Relaxed structures: amorphous SiO2/HfO2 with an oxide layer of 75% Ho and 25% Sc

Each slab has the added oxide between SiO2 below and HfO2 above. Learned potentials melted, quenched and relaxed it. DFT then relaxed only its middle, for up to 12 steps.

A slab (Hf24Ho6O108Sc2Si24), relaxed in r2SCAN:
164
Lattice="10.5 0 0 0 10.5 0 0 0 29" pbc="T T F"
O 0.076 7.246 5.144
O 2.615 6.814 5.32
O 3.907 4.44 5.724
O 7.717 6.801 5.673
O 5.443 2.107 5.811
O 1.752 9.341 5.786
O 6.523 4.466 5.861
Si 1.427 7.761 5.895
O 3.986 0.092 5.97
O 5.176 6.732 5.962
Si 9.23 7.217 6.073
Si 3.738 6.014 6.152
O 6.92 10.473 6.156
Si 5.208 3.607 6.287
O 9.103 8.836 6.259
Si 6.545 5.991 6.429
Si 5.449 0.635 6.49
Si 2.524 10.424 6.717
O 1.488 1.186 6.943
Si 8.323 10.082 6.927
O 9.348 0.839 7.129
O 9.539 5.99 7.117
O 10.342 3.313 7.157
O 1.266 7.563 7.512
Si 0.108 1.765 7.638
O 3.376 6.123 7.737
O 5.057 3.62 7.904
Si 10.142 4.735 7.938
O 5.37 0.556 8.109
O 6.45 5.825 8.08
O 2.964 9.984 8.236
O 7.96 9.428 8.353
O 1.083 5.178 8.548
Si 2.001 6.512 8.508
Si 5.653 4.68 8.967
Si 4.172 0.146 9.115
O 0.22 1.738 9.248
O 9.204 4.626 9.268
O 3.605 1.528 9.689
O 6.618 3.763 9.896
Si 8.313 9.114 9.91
O 1.817 7.225 9.959
O 4.635 5.386 10.053
O 9.865 8.516 10.079
O 4.837 9.79 10.296
O 8.245 0.102 10.561
O 7.251 8.161 10.68
Si 0.487 2.231 10.772
Si 9.673 4.759 10.826
Si 0.474 7.592 10.832
O 0.519 3.849 10.953
Si 3.316 1.935 11.214
O 3.411 3.496 11.294
O 10.245 6.205 11.323
O 1.77 1.536 11.445
Si 6.94 3.675 11.477
Si 4.261 4.834 11.56
O 9.747 1.93 11.738
O 8.345 4.46 11.713
Si 8.394 1.052 11.825
O 7.14 2.106 11.872
Si 4.643 10.072 11.877
O 4.384 1.155 12.167
O 3.253 9.379 12.235
O 5.676 4.332 12.276
O 1.015 8.149 12.252
Si 6.836 8.105 12.295
O 3.3 5.619 12.585
O 5.668 7.07 12.632
O 6.022 9.64 12.648
O 8.171 8.074 13.123
Si 2.13 8.894 13.249
O 8.494 0.351 13.251
Ho 1.092 5.664 13.622
O 10.278 4.065 13.961
O 1.259 9.981 14.048
O 2.907 7.914 14.283
Sc 6.814 0.481 14.36
Ho 4.548 6.369 14.361
Ho 9.56 9.078 14.356
O 7.146 2.435 14.847
O 0.212 7.239 14.751
Hf 9.069 3.05 15.046
O 2.385 5.564 15.473
O 5.319 0.559 15.619
O 7.851 9.829 15.622
O 9.779 1.363 15.686
Sc 1.192 0.797 15.761
O 2.238 2.564 15.761
O 5.699 7.117 16.007
O 4.834 4.557 16.148
Ho 1.637 7.876 16.213
O 10.46 9.449 16.428
Ho 5.697 2.511 16.455
O 8.928 4.315 16.496
O 2.718 10.002 16.565
Hf 2.623 4.137 16.797
Ho 5.273 9.173 16.76
Hf 8.8 10.22 17.307
Hf 5.46 5.833 17.591
O 7.807 1.532 17.732
O 3.881 7.337 17.651
O 3.966 2.103 17.822
O 0.447 6.833 17.805
O 0.868 1.165 17.95
O 0.94 4.039 18.026
Hf 9.538 5.337 18.021
O 7.611 6.276 18.04
O 7.078 9.153 18.029
Hf 2.785 0.398 18.334
O 6.19 3.802 18.508
O 3.764 4.762 18.551
O 4.464 9.809 18.742
O 9.36 9.092 19.012
Hf 0.453 2.544 19.337
O 9.21 3.889 19.341
O 2.006 9.289 19.31
Hf 7.62 2.571 19.424
Hf 7.659 7.807 19.367
Hf 4.35 3.082 19.498
Hf 0.505 7.952 19.492
Hf 3.795 8.053 19.502
O 5.694 7.036 19.759
O 2.422 1.91 19.929
O 9.319 1.453 19.966
O 5.829 1.741 20.022
O 9.364 6.682 19.961
O 2.238 6.838 20.032
O 0.564 2.793 21.614
O 4.054 2.793 21.614
O 7.561 2.788 21.611
O 0.567 8.04 21.595
O 4.05 8.041 21.596
O 7.56 8.035 21.593
O 0.565 0.265 21.797
O 4.06 0.265 21.797
O 7.562 0.261 21.79
O 0.562 5.511 21.807
O 4.062 5.512 21.807
O 7.562 5.506 21.797
Hf 2.312 1.384 22.094
Hf 5.812 1.379 22.089
Hf 9.313 1.378 22.09
Hf 2.312 6.628 22.085
Hf 5.813 6.623 22.081
Hf 9.312 6.622 22.081
Hf 0.562 4.041 23.201
Hf 4.062 4.042 23.2
Hf 7.562 4.039 23.197
Hf 0.564 9.288 23.181
Hf 4.06 9.29 23.182
Hf 7.562 9.287 23.176
O 5.81 7.994 23.547
O 9.313 7.991 23.549
O 2.311 2.746 23.576
O 5.812 2.743 23.567
O 9.312 2.741 23.569
O 2.312 5.191 23.62
O 5.815 5.188 23.619
O 9.308 5.186 23.618
O 2.311 7.996 23.56
O 2.312 10.438 23.613
O 5.814 10.434 23.608
O 9.311 10.431 23.607

A slab (Hf24Ho6O108Sc2Si24), relaxed in r2SCAN:
164
Lattice="10.5 0 0 0 10.5 0 0 0 29" pbc="T T F"
O 1.272 0.677 5.249
O 3.287 2.171 5.216
O 3.533 9.895 5.16
O 3.229 7.18 5.509
O 9.991 2.781 5.603
O 2.45 4.68 5.727
Si 2.821 0.724 5.763
O 5.011 3.895 5.904
O 9.232 0.253 5.952
Si 0.002 1.269 6.01
O 7.404 2.807 6.059
Si 3.462 3.5 6.123
Si 3.416 8.642 6.191
Si 2.376 6.126 6.421
Si 8.826 3.444 6.531
O 8.62 5.064 6.63
O 0.836 6.633 6.583
Si 6.089 3.212 6.907
O 1.993 8.897 6.986
O 4.726 8.61 7.124
O 7.237 9.408 7.078
O 6.768 6.92 7.323
Si 8.752 9.887 7.252
O 3.221 0.674 7.369
O 9.786 8.64 7.424
Si 0.744 7.982 7.513
O 0.48 1.343 7.569
O 5.498 1.942 7.729
O 3.233 3.182 7.722
Si 7.53 5.58 7.745
Si 6.188 8.374 7.741
O 3.021 6.167 7.936
O 6.457 4.384 7.958
O 9.069 2.975 8.073
Si 3.953 1.817 8.271
O 8.807 0.345 8.571
Si 9.789 1.639 8.63
O 8.367 5.913 9.095
O 1.125 7.628 9.057
O 6.131 8.505 9.327
Si 2.525 6.823 9.359
O 3.972 1.343 9.827
O 3.626 7.889 9.927
O 10.045 1.961 10.132
O 2.179 5.722 10.487
Si 5.042 8.397 10.495
Si 8.655 6.211 10.662
O 8.708 7.796 11.008
O 10.081 5.529 11.108
O 1.77 2.716 11.246
O 5.171 9.869 11.233
Si 4.162 0.713 11.345
Si 0.322 2.12 11.51
O 7.441 5.491 11.48
O 5.624 7.382 11.613
Si 1.039 5.957 11.681
O 0.382 0.461 11.947
O 2.867 10.409 11.922
Sc 10.113 8.864 11.954
O 1.058 7.509 12.131
O 4.889 4.851 12.235
Si 6.086 5.869 12.26
O 4.553 1.842 12.414
O 9.947 2.843 12.623
Ho 3.126 3.672 12.558
Si 1.667 0.19 12.958
O 1.649 5.23 12.99
Ho 6.835 8.856 13.087
O 8.989 9.024 13.455
O 1.877 1.606 13.713
O 6.518 6.447 13.741
O 7.269 3.09 13.767
O 1.224 9.444 13.841
O 6.685 0.335 13.873
Hf 9.051 2.885 14.373
O 5.182 8.503 14.42
Ho 5.561 2.309 14.514
Ho 2.031 7.092 14.47
O 3.225 3.252 14.945
O 4.115 6.194 15.015
O 10.415 6.925 15.032
Si 5.502 7.034 14.952
O 9.027 0.942 15.091
Si 1.815 2.415 15.149
Si 7.536 0.254 15.249
O 0.513 3.365 15.279
Ho 10.106 9.077 15.399
O 8.752 4.471 15.643
O 7.721 9.192 15.713
O 5.563 4.059 15.915
O 1.931 5.446 16.055
O 1.728 1.243 16.233
O 6.648 1.179 16.252
Hf 10.451 5.336 16.274
O 6.392 6.941 16.315
O 1.66 8.418 16.255
Hf 3.787 4.768 16.585
Ho 7.16 4.896 17.148
O 9.02 6.792 17.489
O 3.713 6.628 17.746
Hf 7.494 8.232 17.654
O 3.187 3.027 17.82
O 8.9 10.014 17.773
O 3.568 10.138 17.884
O 8.096 2.999 18.01
Hf 2.401 8.262 18.03
Sc 7.352 1.113 18.191
Hf 2.141 1.159 18.154
O 10.455 4.686 18.262
O 5.344 4.598 18.425
O 6.383 9.666 18.544
O 1.217 9.851 18.749
O 6.594 6.891 18.887
O 0.422 1.723 19.009
O 1.089 7.162 19.019
O 5.725 1.596 19.239
Hf 9.539 3.194 19.326
Hf 4.397 3.144 19.44
Hf 4.759 6.425 19.44
Hf 9.82 6.511 19.394
Hf 4.745 10.238 19.463
Hf 9.913 10.212 19.462
O 3.804 8.328 19.847
O 8.927 8.359 19.847
O 3.291 1.339 19.942
O 8.593 1.265 19.954
O 8.657 4.901 20.046
O 3.486 4.873 20.06
O 4.641 3.101 21.601
O 9.894 3.095 21.617
O 4.642 6.602 21.597
O 9.893 6.597 21.617
O 4.64 10.103 21.6
O 9.892 10.094 21.614
O 2.116 3.101 21.799
O 7.368 3.103 21.805
O 2.113 6.6 21.794
O 7.37 6.605 21.806
O 2.114 10.098 21.796
O 7.366 10.107 21.807
Hf 3.233 1.35 22.082
Hf 8.484 1.353 22.101
Hf 3.232 4.852 22.081
Hf 8.485 4.853 22.102
Hf 3.232 8.35 22.079
Hf 8.484 8.356 22.1
Hf 0.653 3.097 23.196
Hf 5.894 3.104 23.188
Hf 0.652 6.598 23.196
Hf 5.894 6.605 23.186
Hf 0.651 10.096 23.194
Hf 5.892 10.105 23.189
O 1.803 1.347 23.613
O 9.861 1.347 23.57
O 4.603 1.357 23.557
O 7.044 1.357 23.623
O 9.857 4.846 23.574
O 1.8 4.851 23.613
O 4.601 4.857 23.555
O 7.041 4.855 23.618
O 1.801 8.345 23.614
O 4.601 8.355 23.553
O 7.041 8.356 23.619
O 9.857 8.354 23.573

A slab (Hf24Ho6O108Sc2Si24), relaxed in r2SCAN:
164
Lattice="10.5 0 0 0 10.5 0 0 0 29" pbc="T T F"
O 6.418 1.572 5.264
O 6.151 4.342 5.29
O 4.098 6.416 5.265
O 1.29 6.825 5.309
O 8.534 3.008 5.436
O 9.166 7.465 5.409
O 7.341 9.453 5.57
O 0.769 2.7 5.835
Si 6.956 3.012 5.833
O 6.619 6.899 5.841
O 4.811 10.078 5.829
O 10.021 4.987 5.898
Si 5.498 5.743 5.897
Si 6.309 0.128 6.023
Si 10.364 6.546 6.039
Si 2.75 7.057 6.004
Si 7.791 7.989 6.123
Si 9.867 3.431 6.244
O 2.774 8.665 6.235
O 2.642 0.963 6.294
Si 3.431 10.082 6.657
Si 2.055 2.389 6.792
O 3.116 3.634 6.812
O 5.06 5.32 7.403
O 2.64 6.227 7.398
O 6.863 2.955 7.466
O 6.517 0.387 7.608
O 10.346 6.828 7.65
O 8.091 8.083 7.731
O 9.66 3.035 7.819
Si 3.524 4.917 7.756
O 3.594 10.123 8.264
O 1.585 2.335 8.35
Si 6.589 1.735 8.493
Si 9.029 7.041 8.57
O 8.13 5.674 8.744
Si 0.194 2.79 9.045
O 5.162 1.894 9.232
O 3.433 4.613 9.341
O 7.683 1.457 9.649
Si 3.616 9.588 9.772
O 0.177 4.176 9.909
O 6.003 4.443 9.877
O 4.915 8.639 9.949
O 10.358 1.624 10.11
Si 7.252 5.434 10.073
O 9.405 7.493 10.097
O 2.28 8.788 10.183
Si 4.52 4.377 10.508
O 6.719 6.846 10.693
O 7.256 9.504 10.727
O 3.681 0.386 10.752
Si 4.753 1.563 10.777
Si 7.444 0.581 11.012
Si 6.113 8.363 11.011
O 8.247 4.646 11.078
O 4.222 2.988 11.31
Si 9.851 4.505 11.277
O 6.059 1.159 11.656
Si 10.117 1.605 11.711
Si 9.696 7.37 11.74
Si 2.017 8.262 11.7
O 4.532 5.392 11.757
O 2.386 6.707 11.789
O 10.345 5.864 11.945
O 8.697 0.873 11.982
O 0.413 8.436 12.036
O 10.08 3.198 12.245
O 5.629 8.317 12.523
O 0.8 1.04 12.589
Si 3.281 5.837 12.789
O 8.498 7.518 12.79
O 2.818 9.021 12.848
O 2.556 4.541 13.338
Sc 6.654 6.584 13.295
O 3.479 2.156 13.901
O 6.948 4.72 13.913
Sc 1.329 10.016 13.922
Ho 1.348 2.788 14.006
Ho 4.853 3.808 13.991
O 4.23 6.35 13.993
Ho 4.481 8.511 14.642
O 6.547 7.431 14.992
O 10.342 9.383 15.017
O 1.323 1.013 15.279
O 2.7 9.576 15.416
O 10.427 3.445 15.512
Ho 8.614 4.67 15.549
Ho 8.544 8.28 15.524
Ho 3.692 1.119 15.7
O 5.414 2.834 15.724
O 5.458 10.159 15.697
O 9.627 6.509 15.777
Hf 0.828 9.99 16.773
O 2.499 2.31 17.13
O 7.005 4.931 17.206
O 1.648 8.112 17.269
O 4.45 8.159 17.322
O 1.634 4.978 17.36
O 7.053 8.24 17.429
O 9.685 8.634 17.416
O 10.185 1.226 17.517
Hf 0.603 3.158 17.535
O 4.453 4.973 17.488
Hf 5.606 3.271 17.627
O 9.617 4.714 17.575
Hf 0.392 6.585 17.63
O 4.819 1.293 17.746
Hf 5.659 9.882 17.674
Hf 5.776 6.577 17.833
O 2.136 10.296 18.439
O 7.341 2.852 18.626
O 7.359 10.39 18.618
Hf 3.018 8.33 18.861
Hf 8.781 1.281 19.002
Hf 3.118 1.536 18.959
Hf 8.278 4.742 18.999
Hf 2.978 4.909 18.969
Hf 8.439 8.434 18.984
O 1.893 6.629 19.242
O 1.864 3.159 19.307
O 7.172 6.502 19.262
O 9.688 6.677 19.311
O 9.739 3.096 19.447
O 4.472 3.208 19.41
O 4.452 6.649 19.421
O 4.495 9.872 19.41
O 9.692 10.036 19.563
O 3.3 1.348 21.091
O 8.55 1.348 21.094
O 8.55 4.849 21.094
O 3.3 4.85 21.091
O 3.301 8.348 21.091
O 8.55 8.346 21.093
O 0.577 1.345 21.294
O 5.829 1.347 21.289
O 0.578 4.845 21.292
O 5.829 4.846 21.288
O 0.579 8.345 21.291
O 5.828 8.348 21.288
Hf 4.717 3.098 21.574
Hf 9.966 3.094 21.579
Hf 4.716 6.597 21.574
Hf 9.966 6.594 21.579
Hf 4.717 10.098 21.576
Hf 9.967 10.093 21.578
Hf 2.053 1.345 22.678
Hf 7.303 1.346 22.679
Hf 2.054 4.844 22.679
Hf 7.303 4.846 22.679
Hf 2.055 8.344 22.678
Hf 7.302 8.346 22.678
O 3.349 3.097 23.047
O 3.35 6.597 23.05
O 3.35 10.097 23.048
O 0.908 3.095 23.107
O 6.157 3.098 23.102
O 8.598 3.098 23.052
O 0.91 6.595 23.103
O 6.158 6.597 23.1
O 8.599 6.597 23.053
O 0.908 10.094 23.104
O 6.157 10.098 23.101
O 8.599 10.095 23.051

A slab (Hf24Ho6O108Sc2Si24), relaxed in r2SCAN:
164
Lattice="10.5 0 0 0 10.5 0 0 0 29" pbc="T T F"
O 2.559 4.74 5.191
O 4.433 6.752 5.205
O 5.259 4.156 5.26
O 10.474 4.151 5.528
Si 4.066 5.213 5.638
O 2.59 8.597 5.637
O 5.955 1.586 5.745
O 5.133 9.379 5.7
O 7.864 3.404 5.938
O 10.284 9.016 5.916
Si 4.122 8.143 6.044
Si 6.244 3.152 6.125
Si 1.242 4.993 6.142
O 0.971 6.608 6.174
O 7.634 10.082 6.202
Si 1.165 8.214 6.345
Si 6.064 0.06 6.359
Si 9.262 3.897 6.603
Si 8.955 9.348 6.841
O 3.843 5.244 7.238
O 9.126 5.378 7.245
O 8.441 7.936 7.415
O 4.256 7.725 7.642
O 5.896 3.523 7.671
O 1.379 4.453 7.694
O 9.848 2.943 7.817
O 5.434 0.229 7.859
O 1.408 8.662 7.878
O 6.817 6.023 8.018
Si 8.358 6.497 8.095
O 9.446 10.3 8.055
Si 3.867 6.323 8.431
Si 6.134 4.733 8.732
Si 0.545 3.571 8.791
O 1.727 2.493 9.211
O 7.275 0.783 9.331
Si 1.727 8.122 9.348
O 2.633 6.713 9.39
Si 8.766 0.195 9.508
Si 5.62 0.604 9.458
O 4.821 5.469 9.461
O 4.32 1.654 9.645
O 8.606 6.706 9.707
O 7.005 4.061 9.865
O 0.344 7.689 9.932
O 10.329 3.99 10.166
O 2.459 9.225 10.226
O 9.617 1.359 10.274
Si 2.912 2.184 10.307
O 8.785 9.314 10.408
O 5.414 9.836 10.452
Si 9.407 7.814 10.62
Si 9.8 2.744 11.128
O 3.053 3.557 11.205
O 2.313 1.033 11.324
Si 6.87 3.308 11.276
O 6.271 1.849 11.404
Ho 3.647 5.875 11.599
O 4.948 7.499 11.633
Si 2.329 9.953 11.685
O 8.404 3.221 11.784
Si 5.094 9.071 11.855
O 5.942 4.325 12.195
O 9.724 7.496 12.186
O 0.304 2.531 12.343
O 1.851 6.734 12.274
O 3.697 9.681 12.489
O 1.132 9.282 12.568
Si 0.715 7.68 12.927
Sc 2.011 3.457 13.07
O 6.087 9.469 13.087
Ho 6.955 1.032 13.383
Si 5.194 3.968 13.591
O 3.772 4.739 13.623
O 5.023 2.376 13.842
O 8.817 0.329 14.137
O 0.802 4.488 14.17
O 2.122 1.879 14.297
O 8.004 2.859 14.419
Ho 10.192 2.123 14.498
O 0.65 7.455 14.566
O 6.043 4.667 14.808
O 8.653 5.366 15.032
Sc 5.434 9.042 15.06
Hf 3.78 1.49 15.231
Si 7.609 4.173 15.261
O 6.337 0.464 15.405
O 4.105 7.466 15.387
O 3.625 10.062 15.649
Hf 0.028 5.43 15.728
O 7.229 8.59 15.834
Ho 2.204 8.348 16.047
Hf 8.288 10.366 16.023
O 10.237 0.782 16.201
Ho 4.251 5.501 16.163
O 3.626 3.115 16.328
O 10.488 3.483 16.351
O 7.356 3.778 16.79
O 1.984 6.123 16.872
O 5.703 6.382 17.523
O 9.339 5.993 17.552
O 8.31 1.259 17.712
Hf 0.024 2.035 17.744
Ho 7.674 7.535 17.654
O 9.062 9.261 17.704
O 1.98 1.226 17.795
O 5.21 1.369 17.907
O 1.551 8.681 18.099
Hf 3.395 2.66 18.323
Hf 6.792 2.66 18.291
O 4.941 3.932 18.436
O 2.036 4.035 18.739
O 9.646 3.333 18.996
Hf 1.88 5.976 18.961
O 6.86 9.267 19.017
Hf 1.997 10.204 19.228
Hf 5.582 5.579 19.35
O 3.776 9.294 19.283
Hf 8.588 10.401 19.272
Hf 8.989 5.101 19.357
Hf 5.293 10.44 19.389
O 0.04 0.674 19.532
O 7.133 4.138 19.563
O 3.67 6.361 19.747
O 7.329 6.607 19.757
O 3.573 1.332 19.889
O 7.075 1.26 19.883
O 0.143 6.333 19.858
O 1.887 0.019 21.479
O 5.385 0.02 21.479
O 8.888 0.02 21.479
O 1.885 5.27 21.477
O 5.387 5.271 21.477
O 8.888 5.27 21.476
O 1.887 2.545 21.671
O 5.387 2.546 21.673
O 8.884 2.546 21.671
O 1.886 7.797 21.669
O 5.386 7.797 21.672
O 8.886 7.796 21.671
Hf 0.135 1.431 21.96
Hf 3.636 1.43 21.962
Hf 7.135 1.431 21.962
Hf 0.135 6.681 21.959
Hf 3.635 6.682 21.959
Hf 7.136 6.682 21.96
Hf 1.887 4.016 23.06
Hf 5.387 4.017 23.06
Hf 8.886 4.017 23.06
Hf 1.886 9.266 23.061
Hf 5.387 9.267 23.062
Hf 8.887 9.266 23.062
O 0.137 0.061 23.436
O 3.636 0.06 23.437
O 7.136 0.059 23.436
O 0.135 5.311 23.434
O 3.635 5.311 23.434
O 7.138 5.31 23.433
O 0.135 2.87 23.483
O 3.636 2.87 23.486
O 7.136 2.869 23.489
O 0.136 8.119 23.485
O 3.635 8.119 23.485
O 7.137 8.118 23.487

A slab (Hf24Ho6O108Sc2Si24), relaxed in r2SCAN:
164
Lattice="10.5 0 0 0 10.5 0 0 0 29" pbc="T T F"
O 8.712 0.802 5.241
O 3.571 0.845 5.408
O 0.924 1.578 5.356
O 3.072 6.178 5.397
O 9.361 3.34 5.483
O 2.744 3.464 5.497
O 6.132 10.405 5.639
O 8.337 8.736 5.682
Si 9.87 1.815 5.821
O 0.664 5.128 5.804
Si 2.43 1.911 5.925
O 8.807 6.131 5.892
O 4.128 8.732 5.867
Si 2.249 4.91 6.045
Si 7.721 10.218 5.984
Si 9.651 4.77 6.227
Si 4.583 10.281 6.166
Si 3.612 7.319 6.453
Si 8.448 7.494 6.723
O 4.711 6.505 7.331
O 9.931 1.533 7.424
O 7.008 7.413 7.417
O 2.352 7.602 7.463
O 2.51 1.845 7.552
O 7.852 10.403 7.597
O 2.392 4.998 7.67
O 4.439 0.126 7.769
O 9.295 4.494 7.799
O 9.434 7.773 8.001
O 7.606 2.42 8.093
O 6.715 4.896 8.181
Si 6.062 6.389 8.192
Si 8.604 1.15 8.278
Si 2.115 6.365 8.502
Si 3.667 1.329 8.571
Si 7.96 3.932 8.552
O 4.771 2.489 8.947
O 0.721 6.536 9.284
Si 9.91 7.446 9.49
O 3.216 6.311 9.739
O 5.803 6.82 9.719
O 8.988 0.712 9.764
O 2.921 0.813 9.905
O 8.213 4.035 10.13
O 8.737 6.653 10.334
O 10.175 8.847 10.262
Si 5.156 2.857 10.514
Si 4.592 6.101 10.557
O 4.959 4.49 10.726
Si 9.197 10.006 10.832
O 6.457 2.09 10.988
Si 8.733 5.201 11.098
O 7.794 9.415 11.377
Si 3.009 1.101 11.505
O 10.241 4.896 11.473
O 4.017 2.404 11.63
O 4.78 6.671 12.038
O 9.719 0.386 12.112
O 1.664 1.726 12.134
O 3.541 10.23 12.158
O 7.724 5.337 12.388
Ho 6.728 7.824 12.506
Ho 7.245 0.952 12.628
O 1.956 5.59 12.747
Si 0.455 5.077 12.917
Ho 3.826 4.656 13.207
O 5.86 9.796 13.243
O 0.678 9.089 13.439
O 0.251 3.573 13.544
Si 1.319 2.348 13.614
O 7.353 2.88 13.627
Si 4.235 9.828 13.617
Si 10.224 10.332 13.613
Si 7.234 4.477 13.767
O 10.204 6.244 13.754
O 5.768 5.035 14.128
O 2.647 3.07 14.222
O 3.893 8.316 14.158
O 0.603 1.05 14.333
O 8.691 10.299 14.273
O 7.411 7.284 14.472
O 3.759 0.442 14.628
Ho 1.64 7.519 14.617
O 8.136 4.719 15.119
O 3.355 5.709 15.091
Hf 9.117 6.549 15.449
Ho 5.151 7.026 15.478
O 10.14 8.192 15.693
O 6.441 1.407 15.911
Sc 2.391 4.185 16.099
O 0.565 5.464 16.133
Hf 7.658 10.307 16.065
Sc 7.838 2.93 16.179
Ho 2.395 0.404 16.263
O 1.931 8.78 16.411
O 6.229 8.87 16.352
O 9.006 1.425 16.515
O 1.312 2.428 16.466
O 3.779 3.073 17.267
O 4.105 0.094 17.532
O 4.434 7.267 17.546
O 8.824 9.571 17.523
O 9.173 6.696 17.584
Hf 0.245 8.678 17.59
Hf 5.237 1.778 17.749
O 9.294 3.79 17.672
Hf 10.493 1.965 17.843
O 6.796 3.08 17.929
O 0.771 0.117 17.951
O 2.417 5.149 17.982
Hf 0.344 5.285 18.13
Hf 5.267 9.07 18.186
O 6.592 0.297 18.353
O 1.182 7.191 18.698
O 1.065 3.334 19.012
Hf 3.183 6.866 19.129
Hf 3.085 3.54 19.24
Hf 8.059 3.756 19.324
O 6.99 5.394 19.285
O 6.896 8.518 19.346
Hf 8.139 6.959 19.36
Hf 8.224 10.23 19.357
O 9.102 1.656 19.572
O 4.429 2.043 19.627
O 4.086 5.192 19.823
O 9.54 5.267 19.807
O 4.098 8.557 19.755
O 9.524 8.662 19.766
O 2.993 3.443 21.428
O 8.248 3.461 21.427
O 2.999 6.932 21.433
O 8.251 6.96 21.426
O 8.245 10.45 21.435
O 2.993 10.455 21.437
O 0.27 3.454 21.629
O 5.522 3.452 21.615
O 5.524 6.948 21.617
O 0.278 6.955 21.626
O 0.271 10.451 21.642
O 5.517 10.453 21.631
Hf 4.402 1.703 21.917
Hf 9.659 1.704 21.92
Hf 4.402 5.198 21.911
Hf 9.658 5.207 21.913
Hf 4.41 8.697 21.915
Hf 9.658 8.701 21.924
Hf 1.742 3.45 23.016
Hf 6.987 3.456 23.008
Hf 1.742 6.946 23.018
Hf 6.992 6.951 23.008
Hf 1.743 10.45 23.025
Hf 6.99 10.454 23.015
O 0.591 1.704 23.45
O 3.032 1.703 23.393
O 5.84 1.709 23.44
O 8.278 1.71 23.381
O 0.589 5.204 23.445
O 3.032 5.189 23.387
O 5.837 5.203 23.437
O 8.279 5.21 23.378
O 3.034 8.693 23.381
O 5.843 8.699 23.439
O 8.282 8.702 23.391
O 0.594 8.696 23.455

A slab (Hf24Ho6O108Sc2Si24), relaxed in r2SCAN:
164
Lattice="10.5 0 0 0 10.5 0 0 0 29" pbc="T T F"
O 4.519 5.859 5.277
O 6.736 7.377 5.416
O 4.384 8.617 5.378
O 4.951 3.143 5.611
O 5.227 0.574 5.813
O 8.844 5.83 5.754
Si 5.155 7.275 5.8
O 8.979 3.137 5.953
O 2.621 10.382 6.066
O 0.638 4.596 6.21
Si 4.517 4.554 6.268
Si 4.161 9.939 6.285
Si 8.043 7.101 6.351
O 9.036 8.365 6.413
O 8.569 0.456 6.459
O 1.422 2.11 6.521
Si 9.541 4.578 6.47
Si 5.426 1.963 6.628
Si 8.461 1.982 6.975
O 3.075 4.313 6.961
Si 1.598 0.597 7.101
Si 1.624 3.633 7.075
O 6.899 2.22 7.194
Si 9.264 9.726 7.249
O 0.322 10.137 7.294
O 5.689 4.797 7.375
O 5.017 7.252 7.426
O 7.51 6.721 7.848
O 4.37 9.854 7.925
O 4.508 1.939 7.982
O 9.303 4.631 8.103
Si 6.006 6.187 8.147
O 9.339 2.092 8.356
O 2.257 0.732 8.58
O 1.1 3.578 8.628
O 8.564 9.489 8.716
Si 3.866 0.668 8.766
Si 10.008 3.449 8.988
O 5.659 6.131 9.696
O 4.541 0.779 10.218
Si 8.872 8.949 10.216
O 10.026 7.755 10.253
O 9.438 3.506 10.478
O 3.383 4.897 10.628
Si 4.869 5.444 10.894
O 0.849 5.422 10.955
O 7.58 8.419 11.02
O 9.457 10.205 11.118
Si 10.319 6.592 11.363
O 4.749 9.128 11.53
O 5.825 4.378 11.598
Si 2.088 4.548 11.602
Si 4.697 0.252 11.74
O 1.735 3.002 11.696
Ho 7.988 3.954 11.878
O 8.855 6.119 11.942
O 4.755 6.547 12.123
O 3.403 0.684 12.534
O 6.034 0.69 12.605
O 0.689 7.243 12.597
Si 4.546 8.056 12.687
Si 9.831 10.246 12.687
Sc 7.617 7.674 12.776
O 0.97 9.819 12.796
Sc 1.687 1.456 12.891
O 2.551 4.998 13.133
O 9.961 1.221 13.305
O 3.077 8.191 13.316
Si 1.497 8.395 13.377
O 9.052 9.029 13.476
O 6.336 3.026 13.703
O 9.096 4.022 13.701
Ho 4.798 4.57 13.78
O 5.734 8.195 13.783
Si 6.189 1.466 14.08
O 7.106 5.955 14.153
Si 8.462 5.16 14.689
O 2.068 1.637 14.803
O 9.6 6.305 14.923
O 1.106 8.077 14.911
O 4.841 1.074 14.95
O 7.501 1.074 14.983
Ho 1.474 5.725 14.958
Ho 9.53 2.447 15.262
O 4.359 6.065 15.324
O 3.873 3.41 15.428
Hf 9.602 8.292 15.508
Si 3.487 1.817 15.569
Hf 5.923 7.272 15.729
O 7.628 8.462 15.76
O 0.455 4.097 15.907
O 8.021 4.229 15.908
O 9.944 10.19 16.161
Ho 7.688 10.436 16.868
O 3.341 1.123 17.067
O 2.053 6.046 17.122
O 6.319 5.979 17.246
Ho 4.151 4.751 17.251
O 5.326 8.407 17.262
O 8.924 2.412 17.417
O 9.797 7.888 17.468
O 5.807 3.317 17.693
O 2.437 3.494 17.788
O 2.305 8.937 17.793
Hf 7.574 4.321 17.907
Hf 0.774 4.617 17.891
O 9.357 5.266 17.995
Hf 0.344 9.668 18.013
O 6 0.445 18.056
Hf 4.151 9.929 18.051
O 9.004 10.492 18.667
O 0.88 0.905 18.796
O 4.088 6.136 18.971
Hf 2.383 7.245 19.049
Hf 5.929 7.155 19.118
Hf 9.491 1.813 19.216
Hf 5.669 2.042 19.232
Hf 2.475 2.103 19.165
Hf 9.267 6.911 19.233
O 0.776 6.053 19.392
O 3.964 0.752 19.543
O 7.429 5.751 19.463
O 7.598 8.29 19.525
O 7.621 2.918 19.602
O 0.547 3.252 19.588
O 4.191 8.566 19.63
O 4.132 3.29 19.715
O 0.5 8.532 19.672
O 2.357 2.058 21.308
O 5.849 2.056 21.31
O 9.344 2.056 21.31
O 2.353 7.314 21.284
O 5.846 7.309 21.288
O 9.345 7.311 21.284
O 2.353 4.585 21.493
O 5.849 4.582 21.504
O 9.349 4.582 21.499
O 2.356 9.841 21.482
O 5.858 9.839 21.485
O 9.353 9.839 21.483
Hf 0.602 3.47 21.791
Hf 4.101 3.467 21.796
Hf 7.598 3.468 21.797
Hf 0.604 8.725 21.762
Hf 4.105 8.722 21.763
Hf 7.604 8.721 21.766
Hf 2.356 0.8 22.886
Hf 5.856 0.8 22.889
Hf 9.354 0.8 22.887
Hf 2.353 6.063 22.872
Hf 5.849 6.063 22.88
Hf 9.351 6.062 22.875
O 0.6 7.354 23.234
O 4.098 7.354 23.241
O 7.598 7.355 23.242
O 0.603 2.096 23.261
O 4.103 2.094 23.27
O 7.598 2.096 23.271
O 0.603 4.915 23.308
O 4.098 4.912 23.316
O 7.601 4.915 23.314
O 0.605 10.152 23.3
O 4.107 10.15 23.3
O 7.608 10.151 23.305
